Relaxed structures from a DFT study of interstitial O near the interface of orthorhombic HfO2(100) on amorphous SiO2

They can include metastable forms and reference structures, such as a clean host or a free molecule. Learned potentials proposed many of the starting structures, and made any amorphous part.

A periodic cell (Hf50O175Si37, charge -1, net moment 1 μB), relaxed in r2SCAN:
262
Lattice="11.2608 0 0 0.0512 11.2991 0 0 0 25.829" pbc="T T T"
O 11.137 10.26 0.027
O 6.68 1.11 0.133
O 2.866 6.043 0.143
O 4.915 7.682 0.226
O 9.248 1.907 0.261
O 0.334 6.773 0.299
O 7.233 8.868 0.298
O 4.85 4.168 0.417
O 2.43 10.942 0.361
Hf 2.404 1.86 0.931
Hf 9.069 4.118 0.919
Hf 1.086 4.963 0.919
Hf 3.531 9.319 1.071
Hf 11.248 8.594 1.153
Hf 6.796 10.725 1.242
Hf 5.871 2.81 1.335
Hf 4.607 5.903 1.272
Hf 10.412 0.638 1.421
Hf 8.204 7.387 1.382
O 8.744 10.724 1.742
O 4.22 1.61 1.784
O 10.862 3.685 1.813
O 6.553 6.197 1.849
O 1.841 8.436 1.879
O 0.942 1.105 2.441
O 7.669 3.334 2.396
O 2.016 3.412 2.417
O 5.323 10.066 2.39
O 9.899 7.915 2.524
O 8.862 5.597 2.553
O 4.142 7.902 2.639
O 6.46 1.034 2.714
O 3.221 5.583 2.652
O 10.99 10.206 2.654
O 0.721 6.112 2.93
O 5.293 3.997 3.032
O 7.49 8.611 3.003
O 3.014 10.686 3.004
O 9.758 1.636 3.105
Hf 4.591 0.526 3.592
Hf 0.264 2.856 3.593
Hf 7.032 5.111 3.621
Hf 2.41 7.311 3.599
Hf 9.235 9.671 3.692
Hf 5.635 8.568 3.947
Hf 7.914 1.825 4.002
Hf 3.42 4.072 4.002
Hf 10.267 6.29 3.994
Hf 1.254 10.852 3.96
O 3.474 1.973 4.446
O 10.291 4.228 4.498
O 5.792 6.503 4.46
O 1.24 8.76 4.486
O 8.057 11.063 4.509
O 0.499 1.302 5.004
O 7.264 3.573 5.036
O 9.528 8.087 5.027
O 5.039 10.328 5.004
O 2.731 5.819 5.102
O 1.663 3.551 5.199
O 8.429 5.82 5.183
O 3.92 8.063 5.233
O 10.667 10.354 5.235
O 6.143 1.308 5.293
O 9.113 2.03 5.748
O 4.642 4.257 5.715
O 0.164 6.517 5.713
O 6.908 8.799 5.679
O 2.446 11.054 5.705
Hf 0.067 8.613 6.244
Hf 2.288 1.809 6.256
Hf 9.062 4.087 6.269
Hf 4.548 6.337 6.259
Hf 6.817 10.867 6.259
Hf 10.316 0.643 6.59
Hf 5.829 2.881 6.644
Hf 1.354 5.126 6.641
Hf 8.081 7.41 6.572
Hf 3.632 9.653 6.593
O 10.89 3.961 7.144
O 6.392 6.208 7.091
O 1.906 8.524 7.114
O 8.633 10.79 7.142
O 4.105 1.737 7.165
O 0.827 1.141 7.57
O 9.859 7.938 7.612
O 5.39 10.213 7.629
O 7.605 3.436 7.691
O 3.142 5.65 7.673
O 8.743 5.673 7.805
O 4.26 7.952 7.83
O 10.992 10.182 7.791
O 6.495 1.164 7.934
O 1.98 3.385 7.9
O 0.76 6.242 8.334
O 7.493 8.528 8.321
O 9.733 1.74 8.41
O 5.231 3.939 8.411
O 3.062 10.781 8.359
Hf 4.72 0.653 8.932
Hf 0.178 2.885 8.922
Hf 6.915 5.206 8.888
Hf 2.496 7.412 8.859
Hf 9.181 9.713 8.852
Hf 1.214 10.795 9.127
Hf 10.163 6.408 9.16
Hf 7.894 1.927 9.326
Hf 3.407 4.035 9.334
Hf 5.674 8.679 9.274
O 1.196 8.737 9.63
O 5.663 6.578 9.662
O 10.258 4.334 9.793
O 8.207 11.216 9.913
O 3.502 1.957 9.955
O 0.62 1.231 10.079
O 2.709 5.827 10.234
O 9.553 8.149 10.202
O 5.127 10.443 10.221
O 10.652 10.357 10.325
O 7.264 3.711 10.379
O 8.368 5.962 10.365
O 3.861 8.179 10.507
O 6.143 1.462 10.588
O 1.588 3.543 10.591
O 6.956 8.921 10.943
O 4.622 4.298 11.032
O 11.248 6.547 10.997
O 9.099 2.202 11.131
O 2.233 10.818 11.098
Hf 4.43 6.393 11.424
Hf 0.118 8.647 11.411
Hf 2.158 1.564 11.491
Hf 8.998 4.271 11.472
Hf 6.695 10.935 11.637
Hf 9.957 0.42 11.659
Hf 1.221 5.267 11.842
Hf 8.199 7.54 11.821
Hf 5.886 3.053 12.098
O 6.348 6.337 12.129
O 1.809 8.211 12.266
Hf 3.323 9.488 12.299
O 10.813 3.989 12.468
O 8.434 11.037 12.54
O 0.288 1.488 12.581
O 2.997 5.812 12.815
O 9.865 8.167 12.848
O 3.469 0.994 12.909
O 10.969 10.291 12.899
O 8.755 5.791 12.954
O 5.167 10.35 13.046
O 6.073 1.264 13.097
O 4.599 7.722 13.149
O 1.883 3.29 13.234
O 7.464 3.789 13.194
Si 0.264 2.877 13.398
O 7.27 8.24 13.521
O 4.528 3.432 13.552
Si 6.082 7.194 13.553
Si 4.777 0.505 13.757
O 0.789 5.855 13.757
Si 10.309 9.264 13.991
Si 7.819 5.13 14.14
O 2.698 9.853 14.161
Si 2.266 6.13 14.315
Si 3.154 3.508 14.364
O 6.469 5.975 14.591
O 10.909 2.689 14.818
O 0.309 8.696 14.804
O 9.167 9.606 15.073
O 2.881 4.885 15.155
O 2.531 7.446 15.192
Si 1.867 8.937 15.192
O 4.721 0.641 15.376
O 2.841 2.319 15.405
O 8.719 4.986 15.459
O 0.349 0.351 15.922
Si 11.009 1.836 16.212
Si 4.047 1.795 16.35
O 9.408 7.368 16.451
O 4.993 3.099 16.555
Si 9.144 8.972 16.584
Si 9.406 5.771 16.722
O 1.762 9.585 16.691
O 9.552 1.684 16.781
O 10.864 5.127 17.009
O 0.716 2.752 17.145
O 7.465 2.846 17.121
Si 0.505 10.537 17.115
O 7.715 9.233 17.336
O 10.396 9.677 17.352
Si 6.094 3.388 17.74
O 3.541 1.329 17.829
Si 11.23 3.89 18.027
Si 8.665 2.253 18.125
O 8.642 5.459 18.095
O 6.109 4.948 18.215
O 0.684 0.118 18.464
O 8.313 0.693 18.626
O 9.967 3.167 18.704
Si 7.081 8.882 18.813
O 5.537 2.489 18.977
Si 7.331 5.714 18.978
O 7.175 7.305 18.965
O 0.953 4.415 19.184
O 5.504 9.135 19.214
Si 4.154 1.748 19.296
O 7.895 2.953 19.526
O 1.501 6.949 19.676
O 0.766 9.405 19.946
O 7.939 9.729 19.894
Si 0.381 10.956 19.972
Si 8.565 11.225 20.003
O 4.464 0.411 20.128
Si 1.346 5.467 20.306
O 3.299 2.659 20.365
O 10.118 11.099 20.385
O 7.51 5.36 20.542
Si 1.679 8.276 20.581
O 3.211 8.781 20.593
Si 4.826 8.845 20.671
O 2.781 5.129 20.946
O 1.161 0.495 21.066
O 5.211 4.245 21.138
O 7.873 0.697 21.26
Si 3.68 3.882 21.391
O 5.34 7.464 21.358
O 0.291 5.537 21.553
Si 4.692 0.199 21.721
Si 6.671 4.624 21.694
O 5.261 9.975 21.765
O 1.046 7.986 22.059
Si 7.252 1.691 22.324
O 7.391 3.294 22.25
O 5.682 1.28 22.405
O 3.312 0.336 22.509
Si 1.749 0.668 22.541
Si 0.469 6.625 22.747
O 6.436 5.683 22.918
Si 5.505 7.002 22.9
O 3.482 3.676 23.005
O 1.481 2.156 23.129
O 10.363 6.726 23.61
O 4.077 6.766 23.614
O 1.17 10.922 23.628
O 8.028 1.37 23.735
O 1.615 6.231 23.809
O 6.239 8.177 23.773
Si 2.598 2.873 24.099
Si 2.807 6.985 24.62
O 3.379 1.775 24.975
O 2.615 8.507 25.143
Si 7.878 1.932 25.209
Si 10.148 6.433 25.206
Si 5.874 8.694 25.234
Si 1.119 11.099 25.214
O 1.906 3.599 25.45
O 10.639 4.782 25.476
O 7.404 3.437 25.585
O 5.197 10.123 25.595
O 0.581 1.271 25.747
O 8.603 5.894 25.776
O 9.643 7.986 25.793

A periodic cell (Hf50O175Si37, charge -2), relaxed in r2SCAN:
262
Lattice="11.2608 0 0 0.0512 11.2991 0 0 0 25.829" pbc="T T T"
O 2.899 6.067 0.082
O 9.262 1.93 0.176
O 4.934 7.716 0.223
O 0.363 6.806 0.286
O 7.247 8.907 0.329
O 4.892 4.197 0.374
O 2.455 10.965 0.385
Hf 2.425 1.874 0.948
Hf 9.09 4.113 0.851
Hf 1.112 4.999 0.91
Hf 11.27 8.63 1.132
Hf 3.558 9.337 1.058
Hf 5.938 2.823 1.237
Hf 4.623 5.915 1.238
Hf 6.814 10.808 1.166
Hf 10.407 0.678 1.361
Hf 8.23 7.406 1.37
O 8.752 10.746 1.712
O 4.263 1.638 1.764
O 10.885 3.701 1.787
O 6.564 6.227 1.826
O 1.858 8.462 1.879
O 7.685 3.37 2.349
O 0.936 1.127 2.426
O 2.033 3.424 2.434
O 5.375 10.104 2.372
O 8.874 5.621 2.543
O 9.928 7.939 2.51
O 3.212 5.605 2.604
O 4.159 7.933 2.638
O 10.997 10.235 2.632
O 6.501 1.078 2.651
O 0.729 6.13 2.928
O 5.304 4.033 2.989
O 7.526 8.584 3.032
O 3.038 10.726 3.006
O 9.761 1.665 3.07
Hf 4.628 0.558 3.56
Hf 0.27 2.875 3.571
Hf 7.037 5.133 3.584
Hf 2.423 7.332 3.585
Hf 9.244 9.691 3.667
Hf 5.658 8.594 3.927
Hf 1.262 10.874 3.935
Hf 7.93 1.851 3.969
Hf 3.442 4.09 3.969
Hf 10.27 6.31 3.976
O 3.492 1.989 4.435
O 10.302 4.245 4.491
O 5.802 6.521 4.451
O 1.252 8.78 4.478
O 8.06 11.084 4.487
O 0.505 1.319 4.989
O 7.278 3.59 5.006
O 9.541 8.107 5.019
O 5.049 10.349 4.987
O 2.748 5.83 5.076
O 1.678 3.566 5.2
O 8.439 5.837 5.182
O 3.931 8.082 5.227
O 10.673 10.372 5.224
O 6.148 1.329 5.264
O 9.121 2.043 5.732
O 4.657 4.273 5.701
O 0.176 6.534 5.706
O 6.916 8.819 5.683
O 2.443 11.069 5.702
Hf 2.292 1.82 6.239
Hf 4.556 6.352 6.241
Hf 0.071 8.628 6.231
Hf 6.819 10.884 6.241
Hf 9.065 4.1 6.253
Hf 10.321 0.655 6.577
Hf 5.831 2.895 6.626
Hf 1.358 5.137 6.627
Hf 8.087 7.421 6.561
Hf 3.633 9.666 6.577
O 10.888 3.975 7.145
O 6.395 6.223 7.089
O 1.907 8.536 7.111
O 8.635 10.804 7.133
O 4.104 1.754 7.158
O 0.826 1.159 7.566
O 9.862 7.949 7.607
O 5.386 10.23 7.612
O 7.601 3.448 7.674
O 3.14 5.666 7.655
O 8.743 5.681 7.811
O 4.259 7.966 7.827
O 10.992 10.197 7.789
O 6.491 1.179 7.924
O 1.974 3.401 7.915
O 0.756 6.25 8.333
O 7.494 8.539 8.32
O 9.728 1.756 8.405
O 5.226 3.949 8.407
O 3.057 10.794 8.358
Hf 9.179 9.722 8.845
Hf 4.712 0.665 8.924
Hf 0.172 2.892 8.922
Hf 6.913 5.212 8.885
Hf 2.492 7.417 8.852
Hf 1.211 10.805 9.13
Hf 10.163 6.41 9.162
Hf 7.89 1.93 9.32
Hf 3.404 4.036 9.338
Hf 5.673 8.683 9.262
O 1.19 8.744 9.631
O 5.66 6.584 9.66
O 10.267 4.336 9.816
O 8.194 11.219 9.902
O 3.491 1.959 9.965
O 0.606 1.24 10.09
O 2.7 5.826 10.229
O 9.549 8.151 10.199
O 5.132 10.448 10.199
O 10.643 10.364 10.33
O 7.265 3.71 10.372
O 8.368 5.959 10.377
O 3.853 8.183 10.504
O 6.136 1.465 10.591
O 1.59 3.541 10.637
O 6.953 8.923 10.943
O 4.622 4.303 11.03
O 11.237 6.54 11.011
O 9.095 2.201 11.132
O 2.22 10.826 11.105
Hf 4.415 6.395 11.42
Hf 0.101 8.648 11.411
Hf 2.131 1.578 11.515
Hf 8.994 4.264 11.488
Hf 6.683 10.935 11.631
Hf 9.956 0.424 11.674
Hf 8.187 7.537 11.825
Hf 1.192 5.255 11.881
Hf 5.865 3.046 12.101
O 6.335 6.341 12.125
O 1.791 8.202 12.263
Hf 3.296 9.48 12.295
O 10.787 3.973 12.538
O 8.419 11.051 12.538
O 0.271 1.492 12.617
O 2.979 5.813 12.815
O 3.442 1.011 12.928
O 9.856 8.154 12.85
O 10.947 10.279 12.907
O 8.735 5.783 12.979
O 5.139 10.343 13.015
O 6.04 1.257 13.111
O 4.582 7.717 13.15
O 7.439 3.781 13.187
O 1.838 3.279 13.34
Si 0.214 2.852 13.497
O 4.509 3.45 13.547
O 7.252 8.241 13.519
Si 6.066 7.193 13.551
Si 4.744 0.481 13.758
O 0.79 5.863 13.794
Si 10.304 9.242 14.006
Si 7.79 5.112 14.153
O 2.679 9.864 14.152
Si 2.274 6.154 14.331
Si 3.159 3.527 14.402
O 6.445 5.972 14.587
O 0.316 8.681 14.8
O 10.788 2.612 14.884
O 9.165 9.545 15.097
O 2.917 4.923 15.171
O 2.537 7.476 15.202
Si 1.859 8.966 15.212
O 4.666 0.543 15.378
O 2.937 2.377 15.491
O 8.643 4.897 15.49
O 0.198 0.322 15.977
Si 10.861 1.804 16.341
Si 4.104 1.722 16.395
O 9.395 7.268 16.433
O 5.273 2.828 16.606
Si 9.157 8.877 16.602
O 1.747 9.644 16.693
Si 9.333 5.677 16.768
O 9.49 1.708 17.08
O 10.75 4.994 17.116
O 0.657 2.7 17.205
Si 0.442 10.523 17.17
O 7.737 9.158 17.347
O 10.42 9.538 17.375
O 3.48 1.34 17.849
O 7.586 2.808 17.916
Si 6.083 3.249 17.966
O 8.526 5.445 18.12
Si 11.183 3.789 18.16
O 5.986 4.843 18.245
O 0.533 0.134 18.516
Si 8.766 2.051 18.775
O 6.88 7.218 18.836
Si 7.131 8.789 18.83
O 8.651 0.388 18.921
Si 7.189 5.667 18.971
O 10.045 3.101 19.059
O 5.391 2.445 19.163
O 1.01 4.394 19.183
O 5.642 9.3 19.289
Si 3.999 1.703 19.373
O 1.572 6.912 19.639
O 1.107 9.42 19.764
O 8.196 9.313 19.92
Si 0.489 10.868 20.035
O 4.226 0.312 20.127
Si 1.361 5.453 20.306
Si 8.746 10.817 20.281
O 8.128 2.289 20.386
O 3.211 2.655 20.462
O 7.452 5.272 20.503
Si 1.813 8.234 20.53
O 3.358 8.645 20.64
Si 4.944 8.909 20.714
O 10.313 10.684 20.688
O 2.76 5.132 21.018
O 1.296 0.462 21.073
O 5.182 4.313 21.182
Si 3.677 3.891 21.446
O 5.539 7.545 21.36
O 7.915 0.102 21.535
O 0.273 5.586 21.523
Si 4.779 0.281 21.672
Si 7.531 1.744 21.848
Si 6.663 4.618 21.762
O 5.272 10.037 21.829
O 5.861 1.406 21.975
O 1.045 8.037 21.965
O 7.347 3.363 22.42
Si 1.876 0.698 22.548
O 3.466 0.509 22.587
Si 0.479 6.69 22.695
O 6.473 5.739 22.945
Si 5.581 7.066 22.897
O 3.501 3.722 23.07
O 1.513 2.166 23.15
O 8.176 1.465 23.527
O 10.393 6.788 23.594
O 4.114 6.88 23.565
O 1.31 10.926 23.627
O 1.641 6.318 23.753
O 6.314 8.217 23.8
Si 2.618 2.89 24.125
Si 2.841 7.039 24.574
O 3.406 1.805 25.014
Si 7.931 1.976 24.986
O 2.634 8.544 25.148
Si 10.177 6.468 25.184
Si 5.905 8.727 25.241
Si 1.171 11.12 25.2
O 10.676 4.818 25.45
O 7.448 3.461 25.522
O 1.921 3.615 25.478
O 5.212 10.153 25.584
O 0.618 1.289 25.729
O 6.737 1.15 25.825
O 8.636 5.921 25.762
O 9.665 8.017 25.784
O 11.17 10.288 25.825

A periodic cell (Hf50O175Si37, charge -2), relaxed in r2SCAN:
262
Lattice="11.2608 0 0 0.0512 11.2991 0 0 0 25.829" pbc="T T T"
O 9.632 8.005 0.006
O 11.161 10.258 0.028
O 6.701 1.105 0.131
O 2.853 6.036 0.173
O 4.918 7.677 0.215
O 9.254 1.923 0.294
O 0.309 6.769 0.348
O 7.218 8.855 0.267
O 4.843 4.152 0.447
O 2.437 10.937 0.391
Hf 2.415 1.855 0.926
Hf 9.069 4.126 0.931
Hf 1.075 4.949 0.902
Hf 3.531 9.309 1.069
Hf 11.252 8.604 1.166
Hf 6.803 10.714 1.228
Hf 5.888 2.8 1.349
Hf 4.612 5.906 1.264
Hf 10.427 0.63 1.41
Hf 8.198 7.398 1.396
O 8.754 10.704 1.737
O 4.233 1.596 1.784
O 10.862 3.691 1.827
O 6.551 6.186 1.865
O 1.842 8.433 1.904
O 0.95 1.103 2.449
O 7.687 3.332 2.418
O 2.026 3.416 2.424
O 5.342 10.068 2.403
O 9.907 7.912 2.546
O 8.864 5.601 2.567
O 4.153 7.904 2.639
O 6.48 1.028 2.713
O 3.272 5.583 2.685
O 10.999 10.205 2.665
O 0.743 6.101 2.96
O 7.493 8.61 3.01
O 3.028 10.68 3.027
O 9.771 1.621 3.113
O 5.314 3.954 3.066
Hf 4.609 0.521 3.591
Hf 0.276 2.849 3.593
Hf 7.038 5.1 3.633
Hf 2.421 7.303 3.604
Hf 9.247 9.666 3.698
Hf 7.93 1.818 4.005
Hf 3.433 4.06 4.01
Hf 10.279 6.283 3.999
Hf 5.638 8.565 3.952
Hf 1.266 10.846 3.966
O 3.479 1.956 4.455
O 10.3 4.217 4.508
O 5.802 6.497 4.473
O 1.249 8.751 4.501
O 8.065 11.054 4.517
O 0.51 1.293 5.013
O 9.536 8.081 5.041
O 5.047 10.321 5.015
O 7.279 3.563 5.053
O 2.739 5.809 5.12
O 1.674 3.54 5.209
O 8.441 5.809 5.195
O 3.928 8.054 5.235
O 10.676 10.344 5.243
O 6.152 1.299 5.295
O 4.651 4.244 5.729
O 0.167 6.505 5.73
O 6.917 8.788 5.689
O 2.449 11.039 5.721
O 9.124 2.017 5.758
Hf 2.299 1.796 6.262
Hf 9.075 4.076 6.275
Hf 4.559 6.327 6.264
Hf 0.077 8.602 6.252
Hf 6.829 10.858 6.264
Hf 10.328 0.629 6.596
Hf 5.844 2.869 6.649
Hf 1.364 5.113 6.648
Hf 8.092 7.397 6.579
Hf 3.642 9.64 6.599
O 6.407 6.188 7.097
O 1.917 8.508 7.123
O 8.645 10.773 7.149
O 4.117 1.72 7.173
O 10.901 3.943 7.157
O 0.839 1.125 7.579
O 9.872 7.921 7.625
O 5.403 10.198 7.638
O 7.621 3.419 7.701
O 3.155 5.633 7.681
O 8.759 5.656 7.818
O 4.274 7.935 7.826
O 11.002 10.168 7.798
O 6.51 1.148 7.933
O 1.992 3.369 7.907
O 0.77 6.221 8.347
O 7.507 8.509 8.327
O 9.746 1.722 8.419
O 5.247 3.921 8.418
O 3.074 10.761 8.368
Hf 4.735 0.636 8.938
Hf 0.193 2.864 8.931
Hf 6.935 5.188 8.896
Hf 2.507 7.396 8.864
Hf 9.195 9.693 8.86
Hf 1.226 10.774 9.136
Hf 10.177 6.391 9.176
Hf 7.909 1.907 9.33
Hf 3.421 4.017 9.333
Hf 5.686 8.661 9.275
O 1.198 8.715 9.634
O 5.68 6.56 9.66
O 10.284 4.311 9.823
O 8.211 11.193 9.911
O 3.513 1.939 9.959
O 0.627 1.211 10.089
O 2.715 5.803 10.234
O 9.569 8.129 10.213
O 5.13 10.421 10.233
O 10.664 10.334 10.338
O 7.284 3.689 10.385
O 8.388 5.938 10.379
O 3.874 8.155 10.483
O 6.152 1.441 10.577
O 1.599 3.515 10.601
O 6.97 8.899 10.944
O 4.638 4.281 11.025
O 11.255 6.519 11.02
O 9.109 2.174 11.142
O 2.243 10.802 11.094
Hf 4.441 6.375 11.414
Hf 0.136 8.626 11.435
Hf 2.17 1.544 11.499
Hf 9.018 4.241 11.493
Hf 6.717 10.913 11.635
Hf 9.98 0.394 11.677
Hf 8.219 7.522 11.834
Hf 1.226 5.226 11.854
Hf 5.896 3.031 12.086
O 6.361 6.319 12.123
O 1.847 8.187 12.239
Hf 3.356 9.477 12.284
O 10.811 3.937 12.539
O 8.451 11.011 12.543
O 0.307 1.457 12.593
O 3.018 5.766 12.799
O 3.497 0.967 12.901
O 9.876 8.153 12.864
O 10.985 10.267 12.915
O 8.761 5.769 12.967
O 6.103 1.245 13.082
O 4.613 7.711 13.119
O 5.201 10.332 13.051
O 1.903 3.252 13.24
O 7.464 3.769 13.186
Si 0.291 2.822 13.454
O 4.54 3.393 13.543
Si 6.088 7.18 13.544
O 7.279 8.222 13.524
Si 4.809 0.491 13.753
O 0.818 5.821 13.762
Si 10.349 9.232 14.027
Si 7.808 5.107 14.14
O 2.732 9.836 14.125
Si 2.304 6.093 14.3
Si 3.173 3.473 14.369
O 6.457 5.955 14.58
O 0.382 8.63 14.751
O 11.049 2.567 14.904
O 2.909 4.854 15.15
O 2.618 7.415 15.132
O 9.24 9.584 15.133
Si 1.927 8.895 15.165
O 4.776 0.665 15.367
O 2.86 2.3 15.429
O 8.682 4.919 15.463
O 0.372 0.22 16.099
Si 10.978 1.671 16.288
Si 4.107 1.816 16.349
O 9.5 7.292 16.318
O 5.028 3.158 16.488
O 9.401 1.575 16.57
Si 9.261 8.884 16.636
Si 9.392 5.731 16.705
O 1.892 9.474 16.661
O 10.774 4.966 17.043
O 7.457 3.061 17.287
Si 0.68 10.387 17.294
O 0.512 2.578 17.364
O 7.835 9.084 17.412
O 10.562 9.476 17.377
Si 6.022 3.589 17.717
O 3.66 1.381 17.836
Si 8.597 2.059 17.915
Si 10.977 3.757 18.142
O 6.072 5.178 18.098
O 8.597 5.626 18.084
O 7.82 0.942 18.732
O 9.594 3.131 18.681
O 1.137 11.042 18.654
Si 7.119 8.969 18.915
O 5.465 2.818 19.018
Si 7.295 5.841 18.982
O 10.103 0.447 19.064
O 5.473 9.098 19.152
Si 4.207 1.858 19.31
O 7.262 7.4 19.313
O 0.613 4.297 19.352
O 1.236 6.876 19.644
O 7.837 10 19.873
Si 8.733 0.094 20.013
Si 11.269 10.924 20.041
O 4.675 0.559 20.107
O 0.387 9.288 20.065
Si 1.109 5.433 20.347
O 3.031 8.727 20.284
O 3.246 2.679 20.354
O 7.425 5.063 20.395
Si 1.48 8.258 20.487
Si 4.627 8.818 20.521
O 2.568 5.103 20.937
O 0.978 0.471 21.07
O 8.075 1.167 21.119
O 9.933 10.74 21.073
O 5.031 4.412 21.172
O 5.11 7.458 21.294
Si 3.533 3.916 21.385
Si 4.675 0.202 21.684
Si 6.535 4.647 21.672
O 0.132 5.534 21.65
O 4.957 9.913 21.681
O 1.168 7.904 22.07
Si 7.279 1.711 22.331
O 3.27 0.543 22.368
O 7.127 3.325 22.35
Si 1.661 0.675 22.464
O 5.812 1.023 22.488
O 6.449 5.825 22.798
Si 0.451 6.644 22.785
Si 5.409 7.064 22.826
O 3.376 3.675 22.999
O 1.369 2.137 23.151
O 4.048 6.726 23.636
O 1.275 10.896 23.636
O 8.097 1.44 23.738
O 10.355 6.809 23.661
O 6.127 8.255 23.705
O 1.562 6.197 23.879
Si 2.513 2.837 24.077
Si 2.78 6.964 24.632
O 3.333 1.763 24.958
Si 7.896 1.945 25.215
Si 10.134 6.455 25.23
O 2.602 8.486 25.17
Si 5.85 8.704 25.204
Si 1.15 11.092 25.2
O 1.875 3.582 25.457
O 10.621 4.79 25.478
O 7.404 3.442 25.62
O 5.182 10.127 25.614
O 0.589 1.256 25.755
O 8.593 5.907 25.794
